Relaxed structures: P6422 TaSi2(10-10) on P42/nmc Nb4O5(100)

3 cells of TaSi2(10-10) on 3 of Nb4O5(100), with [1-21-3] along [01-1]; the film is strained by +3.5% and −1.3% in the plane and −0.4% along its normal. The learned potential PET-MAD placed the film on the substrate, for up to three pairs of terminations. DFT then relaxed up to 6 Å on each side of the interface, with the rest of the substrate held and the rest of the film rigid, and the same atoms of each slab alone.

The interface (48 Nb, 60 O, 54 Si and 27 Ta atoms), relaxed in r2SCAN+rVV10:
189
Lattice="4.8001 6.6448 0 -9.6003 6.6448 0 0 0 38.4" pbc="T T F"
O -0.077 1.556 7.031
O -4.874 5.09 7.026
O -0.074 5.09 7.026
O -4.877 8.201 7.031
O -0.077 8.201 7.031
O -4.874 11.735 7.026
Nb -0.965 3.324 7.356
Nb -5.766 9.969 7.356
Nb -0.965 9.969 7.356
O -2.398 1.931 7.499
O -2.397 4.71 7.503
O 2.403 4.71 7.503
O -7.199 8.576 7.499
O -2.398 8.576 7.499
O -2.397 11.355 7.503
Nb -6.179 6.645 7.629
Nb -1.379 6.645 7.629
Nb 3.421 6.645 7.629
Nb -3.769 5.304 8.847
Nb 1.031 5.304 8.847
Nb -8.569 7.984 8.848
Nb -3.769 7.984 8.848
Nb 1.032 7.984 8.848
Nb -3.769 11.949 8.847
O -4.766 3.32 8.974
O 0.034 3.32 8.974
O -4.766 9.965 8.974
Nb -6.186 6.647 10.242
Nb -1.386 6.647 10.242
Nb 3.414 6.647 10.242
O -2.393 1.884 10.325
O -2.393 4.763 10.326
O 2.407 4.763 10.326
O -7.194 8.529 10.325
O -2.393 8.529 10.325
O -2.393 11.408 10.326
O 0.012 1.435 10.784
O -4.789 5.211 10.783
O 0.011 5.211 10.783
O -4.788 8.079 10.784
O 0.012 8.079 10.784
O -4.789 11.856 10.783
Nb -1.008 3.323 10.921
Nb -5.808 9.968 10.921
Nb -1.008 9.968 10.921
Nb 1.415 1.964 12.219
Nb -3.385 4.681 12.219
Nb 1.415 4.681 12.219
O -7.2 6.645 12.219
O -2.4 6.645 12.219
O 2.4 6.645 12.219
Nb -3.385 8.609 12.219
Nb 1.416 8.609 12.219
Nb -3.385 11.325 12.219
O 0 1.418 13.637
Nb -0.985 3.322 13.577
O -4.8 5.227 13.637
O 0 5.227 13.637
O -4.8 8.062 13.637
O 0 8.062 13.637
Nb -5.785 9.967 13.577
Nb -0.985 9.967 13.577
O -4.8 11.872 13.637
O -2.389 1.907 14.125
O -2.394 4.745 14.134
O 2.41 4.745 14.14
Nb -6.232 6.624 14.136
O -7.21 8.533 14.105
O -2.4 8.545 14.092
O -2.418 11.364 14.121
Nb 3.383 6.643 14.178
Nb -1.409 6.654 14.186
Nb 0.96 1.358 15.531
Nb -3.79 5.312 15.534
Nb 1.021 5.346 15.548
Nb -3.791 8.023 15.532
O 0.004 3.365 15.609
Nb 1.046 8.014 15.574
O -4.901 9.968 15.593
O -0.018 9.954 15.624
Nb -3.816 11.904 15.577
O -2.294 8.64 16.744
Nb -6.28 6.611 16.774
Nb -1.439 6.747 16.89
O -7.213 8.579 16.851
O -2.412 4.824 17.048
O 2.393 4.811 17.025
Nb 3.479 6.684 16.965
O -2.351 1.975 17.087
O -2.458 11.281 17.148
O -4.857 8.056 17.33
O -4.877 5.213 17.367
O 0.013 5.341 17.427
O 0.077 1.501 17.463
Nb -0.906 3.428 17.524
O 0.083 8.101 17.471
Nb -5.886 9.972 17.475
Nb -0.951 9.954 17.477
O -4.779 11.784 17.463
O -7.056 6.838 18.687
O -2.731 6.936 18.737
Nb -3.528 4.914 18.918
Nb 1.408 5.269 18.924
Nb -8.057 8.647 18.936
Nb 1.494 8.899 18.947
Nb -3.7 10.669 18.911
O 3.124 6.486 19.107
Nb -4.89 7.444 19.306
Ta -1.824 8.129 20.04
Si -6.148 9.959 20.103
Ta -0.317 3.561 20.194
Ta -7.861 6.119 20.347
Si 3.805 6.315 20.669
Si -5.417 5.423 20.79
Si 0.655 7.588 20.858
Si -2.59 3.991 21.034
Si -4.033 8.789 21.078
Si -0.868 5.86 21.265
Si -2.374 10.448 21.35
Si 0.569 1.496 21.386
Ta 1.668 5.59 22.137
Ta -3.38 6.361 22.097
Ta -6.294 7.827 22.09
Ta -4.933 10.856 22.144
Ta -1.925 1.806 22.162
Ta -4.769 3.303 22.157
Si -0.08 3.713 22.874
Si -1.676 8.151 22.919
Si -8.028 6.007 22.986
Si 2.456 3.429 23.464
Si -5.542 5.636 23.52
Si -2.611 4.041 23.578
Si 3.795 6.283 23.575
Si 0.805 7.799 23.572
Si -4.199 8.52 23.589
Ta 0.727 1.54 24.203
Ta -0.889 5.932 24.199
Ta -2.451 10.394 24.203
Si -1.841 1.919 24.835
Si -4.722 3.327 24.845
Si 1.668 5.529 24.826
Si -3.431 6.356 24.823
Si -6.327 7.775 24.819
Si -5.022 10.793 24.847
Si -0.078 3.733 25.512
Si -8.081 5.951 25.535
Si -1.678 8.165 25.516
Ta -2.614 4.101 26.26
Ta -5.544 5.585 26.258
Ta 3.786 6.315 26.26
Ta 0.856 7.8 26.258
Ta -4.214 8.53 26.26
Ta -7.144 10.015 26.258
Si 0.724 1.52 27.014
Si -0.876 5.949 27.014
Si -2.476 10.379 27.014
Si -1.774 1.85 27.622
Si -4.78 3.406 27.624
Si 1.62 5.62 27.624
Si -3.374 6.28 27.622
Si -6.38 7.835 27.624
Si -4.974 10.71 27.622
Ta -0.08 3.734 28.274
Ta -8.08 5.949 28.274
Ta -1.68 8.164 28.274
Si -2.667 4.151 28.885
Si -5.49 5.532 28.884
Si 3.733 6.366 28.885
Si 0.91 7.747 28.884
Si -4.267 8.581 28.885
Si -7.09 9.962 28.884
Si 0.722 1.515 29.668
Si -0.878 5.945 29.668
Si -2.478 10.375 29.668
Ta -1.816 1.94 30.315
Ta -4.739 3.316 30.319
Ta 1.661 5.531 30.319
Ta -3.416 6.369 30.315
Ta -6.34 7.746 30.319
Ta -5.016 10.799 30.315
Si -0.077 3.732 31.006
Si -8.078 5.947 31.006
Si -1.677 8.162 31.006
Si -2.474 4.303 31.415
Si -5.675 5.389 31.417
Si 3.927 6.518 31.415
Si 0.725 7.604 31.417
Si -4.074 8.733 31.415
Si -7.275 9.819 31.417

The slab of P42/nmc Nb4O5(100) alone (48 Nb and 60 O atoms), relaxed in r2SCAN+rVV10:
108
Lattice="4.8001 6.6448 0 -9.6003 6.6448 0 0 0 25.92" pbc="T T F"
O -0.077 1.556 6.625
O -4.874 5.09 6.62
O -0.074 5.09 6.62
O -4.877 8.201 6.625
O -0.077 8.201 6.625
O -4.874 11.735 6.62
Nb -0.965 3.324 6.951
Nb -5.766 9.969 6.951
Nb -0.965 9.969 6.951
O -2.398 1.931 7.094
O -2.397 4.71 7.098
O 2.403 4.71 7.098
O -7.199 8.576 7.094
O -2.398 8.576 7.094
O -2.397 11.355 7.098
Nb -6.179 6.645 7.223
Nb -1.379 6.645 7.223
Nb 3.421 6.645 7.223
Nb -3.769 5.304 8.442
Nb 1.031 5.304 8.442
Nb -8.569 7.984 8.442
Nb -3.769 7.984 8.442
Nb 1.032 7.984 8.442
Nb -3.769 11.949 8.442
O -4.766 3.32 8.568
O 0.034 3.32 8.568
O -4.766 9.965 8.568
Nb -6.186 6.647 9.836
Nb -1.386 6.647 9.836
Nb 3.414 6.647 9.836
O -2.393 1.884 9.919
O -2.393 4.763 9.921
O 2.407 4.763 9.921
O -7.194 8.529 9.919
O -2.393 8.529 9.919
O -2.393 11.408 9.921
O 0.012 1.435 10.379
O -4.789 5.211 10.378
O 0.011 5.211 10.378
O -4.788 8.079 10.379
O 0.012 8.079 10.379
O -4.789 11.856 10.378
Nb -1.008 3.323 10.515
Nb -5.808 9.968 10.515
Nb -1.008 9.968 10.515
Nb 1.415 1.964 11.814
Nb -3.385 4.681 11.814
Nb 1.415 4.681 11.814
O -7.2 6.645 11.814
O -2.4 6.645 11.814
O 2.4 6.645 11.814
Nb -3.385 8.609 11.814
Nb 1.416 8.609 11.814
Nb -3.385 11.325 11.814
O 0 1.418 13.231
Nb -0.985 3.322 13.172
O -4.8 5.227 13.231
O 0 5.227 13.231
O -4.8 8.062 13.231
O 0 8.062 13.231
Nb -5.785 9.967 13.172
Nb -0.985 9.967 13.172
O -4.8 11.872 13.231
O -2.398 1.893 13.721
O -2.389 4.754 13.712
O 2.412 4.753 13.712
O -7.198 8.538 13.722
O -2.398 8.538 13.721
O -2.389 11.399 13.712
Nb -1.429 6.649 13.757
Nb 3.371 6.649 13.757
Nb -6.229 6.65 13.758
Nb -3.809 5.287 15.095
Nb 0.994 5.285 15.095
Nb -8.59 8.005 15.137
Nb -3.79 8.005 15.136
Nb 1.01 8.006 15.135
Nb -3.805 11.93 15.095
O -0.035 3.31 15.226
O -4.837 9.953 15.229
O -0.037 9.951 15.231
O -2.325 4.684 16.425
O 2.476 4.686 16.429
O -2.325 11.33 16.43
O -2.3 1.9 16.48
Nb -6.194 6.603 16.462
Nb -1.395 6.603 16.459
Nb 3.404 6.604 16.46
O -7.099 8.544 16.483
O -2.3 8.545 16.479
O -4.698 5.201 17.017
O 0.102 5.204 17.013
O -4.7 11.847 17.017
O -0.009 1.44 17.163
Nb -0.939 3.367 17.195
O -4.808 8.083 17.162
O -0.009 8.08 17.164
Nb -5.736 10.007 17.197
Nb -0.938 10.005 17.196
Nb -7.987 8.088 18.247
Nb -3.185 8.089 18.247
Nb 1.614 8.085 18.245
Nb -3.144 4.937 18.312
Nb 1.651 4.941 18.312
Nb -3.152 11.584 18.313
O -8.054 6.552 19.415
O -3.241 6.554 19.414
O 1.559 6.553 19.416

The strained slab of P6422 TaSi2(10-10) alone (54 Si and 27 Ta atoms), relaxed in r2SCAN+rVV10:
81
Lattice="4.8001 6.6448 0 -9.6003 6.6448 0 0 0 24" pbc="T T F"
Ta 0.009 3.806 6.435
Ta -7.991 6.021 6.435
Ta -1.591 8.236 6.435
Si 2.466 3.541 6.825
Si -2.447 4.073 6.826
Si -5.535 5.756 6.825
Si 3.953 6.289 6.826
Si 0.866 7.972 6.825
Si -4.048 8.504 6.826
Si 0.81 1.592 7.464
Si -0.79 6.021 7.464
Si -2.389 10.451 7.464
Ta -1.711 1.923 8.216
Ta -4.67 3.475 8.217
Ta 1.73 5.69 8.217
Ta -3.311 6.353 8.216
Ta -6.27 7.905 8.217
Ta -4.911 10.783 8.216
Si 0.01 3.807 9.027
Si -7.99 6.022 9.027
Si -1.59 8.236 9.027
Si 2.506 3.504 9.593
Si -2.488 4.11 9.594
Si -5.494 5.719 9.594
Si 3.913 6.325 9.594
Si 0.906 7.933 9.594
Si -4.088 8.54 9.594
Ta 0.81 1.591 10.284
Ta -0.79 6.021 10.284
Ta -2.39 10.451 10.284
Si -1.75 1.991 10.909
Si -4.63 3.406 10.909
Si 1.77 5.621 10.909
Si -3.35 6.421 10.909
Si -6.231 7.836 10.909
Si -4.95 10.851 10.909
Si 0.01 3.806 11.612
Si -7.991 6.021 11.612
Si -1.59 8.236 11.612
Ta -2.526 4.171 12.336
Ta -5.455 5.656 12.333
Ta 3.874 6.386 12.336
Ta 0.945 7.871 12.333
Ta -4.126 8.601 12.336
Ta -7.055 10.086 12.333
Si 0.813 1.59 13.09
Si -0.787 6.019 13.09
Si -2.387 10.449 13.09
Si -1.685 1.921 13.697
Si -4.692 3.476 13.7
Si 1.708 5.691 13.7
Si -3.285 6.35 13.697
Si -6.292 7.906 13.7
Si -4.885 10.78 13.697
Ta 0.009 3.805 14.349
Ta -7.992 6.02 14.349
Ta -1.591 8.235 14.349
Si -2.578 4.221 14.96
Si -5.402 5.603 14.96
Si 3.822 6.436 14.96
Si 0.998 7.818 14.96
Si -4.178 8.651 14.96
Si -7.002 10.033 14.96
Si 0.81 1.585 15.744
Si -0.79 6.015 15.744
Si -2.39 10.445 15.744
Ta -1.727 2.01 16.391
Ta -4.651 3.386 16.395
Ta 1.749 5.601 16.395
Ta -3.327 6.44 16.391
Ta -6.251 7.816 16.395
Ta -4.927 10.87 16.391
Si 0.011 3.802 17.082
Si -7.989 6.017 17.082
Si -1.589 8.232 17.082
Si -2.385 4.373 17.49
Si -5.587 5.459 17.492
Si 4.015 6.588 17.49
Si 0.813 7.674 17.492
Si -3.985 8.803 17.49
Si -7.187 9.889 17.492

The interface (48 Nb, 60 O, 54 Si and 27 Ta atoms), relaxed in r2SCAN+rVV10:
189
Lattice="4.8001 6.6448 0 -9.6003 6.6448 0 0 0 38.4" pbc="T T F"
O -0.077 1.556 6.93
O -4.874 5.09 6.925
O -0.074 5.09 6.925
O -4.877 8.201 6.93
O -0.077 8.201 6.93
O -4.874 11.735 6.925
Nb -0.965 3.324 7.256
Nb -5.766 9.969 7.256
Nb -0.965 9.969 7.256
O -2.398 1.931 7.398
O -2.397 4.71 7.403
O 2.403 4.71 7.403
O -7.199 8.576 7.398
O -2.398 8.576 7.398
O -2.397 11.355 7.403
Nb -6.179 6.645 7.528
Nb -1.379 6.645 7.528
Nb 3.421 6.645 7.528
Nb -3.769 5.304 8.747
Nb 1.031 5.304 8.747
Nb -8.569 7.984 8.747
Nb -3.769 7.984 8.747
Nb 1.032 7.984 8.747
Nb -3.769 11.949 8.747
O -4.766 3.32 8.873
O 0.034 3.32 8.873
O -4.766 9.965 8.873
Nb -6.186 6.647 10.141
Nb -1.386 6.647 10.141
Nb 3.414 6.647 10.141
O -2.393 1.884 10.224
O -2.393 4.763 10.225
O 2.407 4.763 10.225
O -7.194 8.529 10.224
O -2.393 8.529 10.224
O -2.393 11.408 10.225
O 0.012 1.435 10.684
O -4.789 5.211 10.683
O 0.011 5.211 10.683
O -4.788 8.079 10.684
O 0.012 8.079 10.684
O -4.789 11.856 10.683
Nb -1.008 3.323 10.82
Nb -5.808 9.968 10.82
Nb -1.008 9.968 10.82
Nb 1.415 1.964 12.118
Nb -3.385 4.681 12.118
Nb 1.415 4.681 12.118
O -7.2 6.645 12.118
O -2.4 6.645 12.118
O 2.4 6.645 12.118
Nb -3.385 8.609 12.118
Nb 1.416 8.609 12.118
Nb -3.385 11.325 12.118
O 0 1.418 13.536
Nb -0.985 3.322 13.477
O -4.8 5.227 13.536
O 0 5.227 13.536
O -4.8 8.062 13.536
O 0 8.062 13.536
Nb -5.785 9.967 13.477
Nb -0.985 9.967 13.477
O -4.8 11.872 13.536
O -2.404 1.897 13.989
O 2.401 4.743 14.006
O -2.408 4.759 14.027
Nb 3.387 6.644 14.033
O -7.182 8.545 14.013
O -2.417 8.549 14.039
O -2.386 11.384 14.013
Nb -6.199 6.644 14.072
Nb -1.428 6.662 14.095
O 0.008 3.329 15.444
Nb 0.973 5.309 15.394
Nb -8.557 7.969 15.419
Nb 0.989 8.059 15.45
Nb -3.749 11.923 15.448
Nb -3.837 5.239 15.472
Nb -3.799 7.99 15.498
O -4.87 9.968 15.529
O -0.162 9.934 15.602
O -2.28 1.951 16.593
O -2.334 4.678 16.723
O 2.43 4.732 16.741
Nb 3.362 6.67 16.739
Nb -6.149 6.612 16.811
Nb -1.397 6.639 16.815
O -7.17 8.53 16.872
O -2.349 11.383 16.917
O -2.405 8.543 16.984
O 0.046 1.355 17.259
Nb -0.917 3.228 17.34
O 0.027 5.222 17.25
O -4.818 11.915 17.308
O -4.823 8.072 17.425
O 0.041 8.061 17.41
Nb -5.8 9.984 17.394
O -4.764 5.113 17.489
Nb -0.949 9.913 17.607
O 2.101 6.787 18.339
Nb -3.11 4.356 18.653
Nb 1.542 4.89 18.693
O -2.63 6.514 18.652
O -7.266 6.733 18.707
Nb 1.273 1.983 18.782
Nb -3.484 11.39 18.784
Nb -3.52 8.73 18.879
Nb 1.15 8.338 19.302
Si -0.437 4.053 19.854
Si -5.776 10.722 19.92
Si -1.128 1.681 20.158
Si -1.259 8.752 20.227
Si -2.65 6.21 20.323
Si -7.261 6.559 20.426
Si -4.462 3.951 20.81
Si 2.191 6.174 20.911
Si -5.819 8.448 20.909
Ta 1.104 2.078 21.609
Ta -0.374 6.49 21.574
Ta -2.091 10.914 21.577
Ta -4.895 12.581 21.582
Ta -1.967 3.663 21.708
Ta -3.354 8.099 21.747
Si -5.121 6.194 22.305
Si 1.244 8.383 22.295
Si -6.681 10.598 22.359
Si -1.05 1.474 22.982
Si 0.334 4.276 22.952
Si -2.605 5.909 23.017
Si -7.604 6.489 23.036
Si -1.162 8.688 23
Si -4.204 10.334 22.959
Ta -4.331 3.978 23.615
Ta 2.091 6.168 23.601
Ta -5.918 8.414 23.641
Si 1.136 2.172 24.306
Si -1.787 3.574 24.343
Si -0.455 6.576 24.291
Si -2.066 11.015 24.289
Si -4.961 12.436 24.281
Si -3.382 8.005 24.354
Si -5.116 6.178 24.952
Si 1.282 8.394 24.955
Si -6.713 10.626 24.972
Ta -0.978 1.395 25.706
Ta 0.351 4.34 25.709
Ta -2.578 5.825 25.706
Ta -7.649 6.555 25.709
Ta -1.249 8.77 25.709
Ta -4.178 10.255 25.706
Si -4.311 3.975 26.463
Si 2.09 6.19 26.463
Si -5.911 8.405 26.463
Si 1.177 2.074 27.095
Si -1.801 3.66 27.096
Si -0.423 6.504 27.095
Si -3.401 8.09 27.096
Si -2.023 10.934 27.095
Si -5.001 12.52 27.096
Ta -5.114 6.189 27.729
Ta 1.286 8.404 27.729
Ta -6.714 10.619 27.729
Si -0.963 1.354 28.406
Si 0.336 4.373 28.406
Si -2.563 5.784 28.406
Si -7.664 6.588 28.406
Si -1.264 8.803 28.406
Si -4.163 10.214 28.406
Si -4.314 3.972 28.979
Si 2.087 6.187 28.979
Si -5.914 8.402 28.979
Ta 1.153 2.121 29.788
Ta -1.781 3.609 29.792
Ta -0.447 6.551 29.788
Ta -3.381 8.039 29.792
Ta -2.047 10.981 29.788
Ta -4.981 12.469 29.792
Si -5.113 6.183 30.545
Si 1.287 8.398 30.545
Si -6.713 10.613 30.545
Si -0.927 1.318 31.184
Si 0.329 4.414 31.169
Si -2.527 5.748 31.184
Si -7.671 6.629 31.169
Si -1.271 8.844 31.169
Si -4.127 10.178 31.184
Ta -4.303 3.975 31.551
Ta 2.097 6.19 31.551
Ta -5.903 8.405 31.551

The strained slab of P6422 TaSi2(10-10) alone (54 Si and 27 Ta atoms), relaxed in r2SCAN+rVV10:
81
Lattice="4.8001 6.6448 0 -9.6003 6.6448 0 0 0 25.6" pbc="T T F"
Si -1.277 1.429 7.203
Si 0.585 4.282 7.204
Si -2.877 5.859 7.203
Si -7.415 6.496 7.204
Si -1.015 8.711 7.204
Si -4.477 10.289 7.203
Si -4.346 3.963 7.74
Si 2.054 6.178 7.74
Si -5.946 8.393 7.74
Ta 1.125 2.052 8.364
Ta -1.817 3.658 8.363
Ta -0.475 6.482 8.364
Ta -3.417 8.088 8.363
Ta -2.076 10.912 8.364
Ta -5.017 12.518 8.363
Si 2.854 3.963 9.066
Si -5.146 6.178 9.066
Si 1.254 8.393 9.066
Si -1.047 1.435 9.756
Si 0.353 4.274 9.757
Si -2.647 5.865 9.756
Si -7.647 6.489 9.757
Si -1.247 8.704 9.757
Si -4.247 10.295 9.756
Ta -4.347 3.962 10.455
Ta 2.053 6.177 10.455
Ta -5.947 8.392 10.455
Si 1.109 2.152 11.058
Si -1.802 3.555 11.057
Si -0.491 6.582 11.058
Si -3.402 7.985 11.057
Si -2.091 11.012 11.058
Si -5.002 12.415 11.057
Si 2.853 3.962 11.731
Si -5.147 6.176 11.731
Si 1.253 8.392 11.731
Ta -1.012 1.381 12.47
Ta 0.318 4.326 12.473
Ta -2.611 5.811 12.47
Ta -7.682 6.541 12.473
Ta -1.282 8.756 12.473
Ta -4.212 10.241 12.47
Si -4.344 3.961 13.226
Si 2.056 6.176 13.226
Si -5.944 8.39 13.226
Si 1.144 2.06 13.858
Si -1.835 3.646 13.86
Si -0.456 6.49 13.858
Si -3.434 8.076 13.86
Si -2.056 10.919 13.858
Si -5.035 12.506 13.86
Ta 2.853 3.96 14.493
Ta -5.147 6.175 14.493
Ta 1.253 8.39 14.493
Si -0.997 1.34 15.17
Si 0.303 4.359 15.169
Si -2.597 5.77 15.17
Si -7.698 6.574 15.169
Si -1.297 8.789 15.169
Si -4.197 10.2 15.17
Si -4.347 3.958 15.743
Si 2.053 6.173 15.743
Si -5.947 8.388 15.743
Ta 1.12 2.107 16.552
Ta -1.814 3.595 16.556
Ta -0.48 6.537 16.552
Ta -3.414 8.025 16.556
Ta -2.08 10.966 16.552
Ta -5.014 12.454 16.556
Si 2.854 3.954 17.309
Si -5.146 6.169 17.309
Si 1.254 8.384 17.309
Si -0.96 1.304 17.947
Si 0.296 4.4 17.933
Si -2.56 5.734 17.947
Si -7.704 6.615 17.933
Si -1.304 8.83 17.933
Si -4.16 10.164 17.947
Ta -4.337 3.961 18.315
Ta 2.064 6.176 18.315
Ta -5.937 8.391 18.315

The interface (48 Nb, 60 O, 54 Si and 27 Ta atoms), relaxed in r2SCAN+rVV10:
189
Lattice="4.8001 6.6448 0 -9.6003 6.6448 0 0 0 38.4" pbc="T T F"
O -8.12 6.622 6.517
O -3.32 6.622 6.517
O 1.48 6.622 6.517
Nb -3.253 4.892 7.472
Nb 1.548 4.892 7.472
Nb -8.05 8.342 7.477
Nb -3.25 8.342 7.477
Nb 1.55 8.342 7.477
Nb -3.253 11.537 7.472
Nb -0.889 3.324 8.565
Nb -5.69 9.969 8.565
Nb -0.889 9.969 8.565
O 0.016 1.414 8.715
O -4.779 5.229 8.716
O 0.021 5.229 8.716
O -4.784 8.059 8.715
O 0.017 8.059 8.715
O -4.779 11.874 8.716
O -2.324 1.943 9.295
O -2.328 4.702 9.29
O 2.473 4.702 9.29
O -7.124 8.588 9.295
O -2.324 8.588 9.295
O -2.328 11.347 9.29
Nb -6.242 6.644 9.357
Nb -1.442 6.644 9.357
Nb 3.358 6.644 9.357
O -0.112 3.321 10.542
O -4.912 9.966 10.542
O -0.112 9.966 10.542
Nb -3.812 5.282 10.655
Nb 0.989 5.282 10.655
Nb -8.612 8.006 10.653
Nb -3.811 8.006 10.653
Nb 0.989 8.006 10.653
Nb -3.812 11.927 10.655
Nb -6.224 6.647 11.992
Nb -1.423 6.647 11.992
Nb 3.377 6.647 11.992
O -2.402 1.902 12.056
O -2.4 4.745 12.058
O 2.4 4.745 12.058
O -7.202 8.547 12.056
O -2.402 8.547 12.056
O -2.4 11.39 12.058
O 0 1.418 12.531
O -4.8 5.227 12.531
O 0 5.227 12.531
O -4.8 8.062 12.531
O 0 8.062 12.531
O -4.8 11.872 12.531
Nb -0.985 3.322 12.591
Nb -5.785 9.967 12.591
Nb -0.985 9.967 12.591
Nb 1.415 1.964 13.949
Nb -3.385 4.681 13.949
Nb 1.415 4.681 13.949
O -7.2 6.645 13.949
O -2.4 6.645 13.949
O 2.4 6.645 13.949
Nb -3.385 8.609 13.949
Nb 1.416 8.609 13.949
Nb -3.385 11.325 13.949
O 0.005 1.385 15.346
Nb -0.998 3.305 15.259
Nb -5.791 9.966 15.271
Nb -0.993 9.979 15.299
O -4.78 5.21 15.396
O -0.03 5.219 15.358
O -4.782 8.065 15.381
O -0.027 8.076 15.356
O -4.789 11.838 15.399
O -2.406 1.891 15.823
O 2.37 4.737 15.839
O -7.175 8.524 15.826
O -2.406 4.732 15.869
Nb -6.179 6.623 15.925
Nb -1.446 6.643 15.908
Nb 3.376 6.615 15.875
O -2.408 8.55 15.854
O -2.39 11.387 15.858
O 0.075 3.294 17.215
Nb -8.551 7.928 17.233
Nb 0.924 8.04 17.244
O -4.873 3.392 17.33
Nb 0.923 5.289 17.284
Nb -3.802 7.965 17.285
Nb -3.736 11.927 17.344
Nb -3.762 5.232 17.368
O -4.815 9.977 17.364
O -2.4 1.926 18.506
Nb 3.248 6.622 18.463
O 2.366 4.729 18.573
Nb -6.197 6.65 18.645
Nb -1.433 6.686 18.596
O -7.139 8.581 18.566
O -2.282 11.423 18.628
O -2.362 4.667 18.735
O -2.439 8.676 18.687
Nb -0.949 3.073 18.909
O -0.061 8.145 19.003
Nb -5.899 9.989 19.009
O 0.043 1.281 19.056
O -0.124 5.141 19.111
O -4.743 8.119 19.165
O -4.867 11.983 19.202
Nb -0.952 9.977 19.343
O -4.716 5.205 19.442
Ta -3.28 8.897 20.569
Ta 0.074 0.145 20.817
Ta -1.5 4.779 20.78
Si -4.156 5.045 21.146
Si -7.06 6.618 21.324
Si 2.387 7.144 21.353
Si -5.611 9.452 21.536
Si 0.889 4.319 21.592
Si -0.839 8.718 21.558
Si -0.799 2.432 21.811
Si -2.433 6.886 21.867
Si -3.921 11.223 21.937
Ta -3.315 2.809 22.617
Ta -6.238 4.348 22.701
Ta 3.153 5.002 22.745
Ta 0.136 6.543 22.742
Ta -4.918 7.21 22.742
Ta -7.897 8.709 22.737
Si -3.177 9.078 23.439
Si 0.026 0.22 23.53
Si -1.594 4.643 23.502
Si 0.924 4.333 24.122
Si -4.081 4.963 24.078
Si -7.093 6.54 24.108
Si 2.324 7.194 24.078
Si -0.671 8.787 24.112
Si -5.693 9.391 24.127
Ta -0.789 2.434 24.782
Ta -2.376 6.871 24.752
Ta -3.98 11.286 24.78
Si -3.337 2.848 25.373
Si 3.072 5.064 25.408
Si 0.174 6.468 25.405
Si -4.932 7.259 25.4
Si -7.833 8.677 25.409
Si -1.422 10.899 25.389
Si 0.022 0.22 26.102
Si -1.584 4.653 26.092
Si -3.18 9.076 26.084
Ta 0.956 4.287 26.82
Ta -4.115 5.017 26.822
Ta -7.045 6.502 26.82
Ta 2.285 7.232 26.822
Ta -0.644 8.717 26.82
Ta -5.715 9.447 26.822
Si -0.777 2.436 27.576
Si -2.377 6.866 27.576
Si -3.977 11.295 27.576
Si -3.274 2.767 28.184
Si 3.126 4.982 28.184
Si 0.119 6.537 28.186
Si -4.874 7.197 28.184
Si -7.881 8.752 28.186
Si -1.481 10.967 28.186
Ta 0.019 0.221 28.836
Ta -1.581 4.651 28.836
Ta -3.181 9.081 28.836
Si 1.009 4.234 29.446
Si -4.168 5.067 29.447
Si -6.991 6.449 29.446
Si 2.233 7.282 29.447
Si -0.591 8.664 29.446
Si -5.768 9.497 29.447
Si -0.779 2.431 30.23
Si -2.379 6.861 30.23
Si -3.979 11.291 30.23
Ta -3.316 2.856 30.877
Ta 3.084 5.071 30.877
Ta 0.16 6.447 30.881
Ta -4.916 7.286 30.877
Ta -7.84 8.662 30.881
Ta -1.44 10.877 30.881
Si 0.022 0.218 31.568
Si -1.578 4.648 31.568
Si -3.178 9.078 31.568
Si 0.824 4.09 31.979
Si -3.974 5.219 31.977
Si -7.176 6.306 31.979
Si 2.426 7.434 31.977
Si -0.776 8.52 31.979
Si -5.574 9.649 31.977
